Relaxed surfaces of Hf3InC2 (P63/mmc)

Miller indices refer to the conventional cell with roughly a = 3.3 Å, c = 20.0 Å. A slab's termination, or an adsorbate's site, needn't be the most stable one. Unless it was free, the lattice is the bulk crystal's, which may come from another functional.

A (0001) slab with In beyond the crystal's formula (C4Hf6In3), relaxed in r2SCAN:
13
Lattice="3.3126 0 0 -1.6563 2.8688 0 0 0 35.076" pbc="T T F"
In 0 0 7.498
Hf 0 1.913 9.981
C 1.656 0.956 11.142
Hf 0 0 12.513
C 0 1.913 13.909
Hf 1.656 0.956 15.047
In 0 0 17.538
Hf 1.656 0.956 20.029
C 0 1.913 21.167
Hf 0 0 22.563
C 1.656 0.956 23.934
Hf 0 1.913 25.094
In 0 0 27.578

A (0001) slab with Hf beyond the crystal's formula (C4Hf7In2), relaxed in r2SCAN:
13
Lattice="3.3126 0 0 -1.6563 2.8688 0 0 0 35.076" pbc="T T F"
Hf 0 0 7.577
C 1.656 0.956 8.822
Hf 0 1.913 10.042
In 0 0 12.517
Hf 0 1.913 15.01
C 1.656 0.956 16.151
Hf 0 0 17.538
C 0 1.913 18.925
Hf 1.656 0.956 20.066
In 0 0 22.559
Hf 1.656 0.956 25.034
C 0 1.913 26.254
Hf 0 0 27.499

A (0001) slab with C2Hf3 beyond the crystal's formula (C6Hf9In2), relaxed in r2SCAN:
17
Lattice="3.3126 0 0 -1.6563 2.8688 0 0 0 40.1392" pbc="T T F"
Hf 0 1.913 7.503
C 1.656 0.956 8.63
Hf 0 0 10.029
C 0 1.913 11.417
Hf 1.656 0.956 12.556
In 0 0 15.05
Hf 1.656 0.956 17.539
C 0 1.913 18.683
Hf 0 0 20.07
C 1.656 0.956 21.456
Hf 0 1.913 22.601
In 0 0 25.089
Hf 0 1.913 27.583
C 1.656 0.956 28.722
Hf 0 0 30.11
C 0 1.913 31.509
Hf 1.656 0.956 32.637
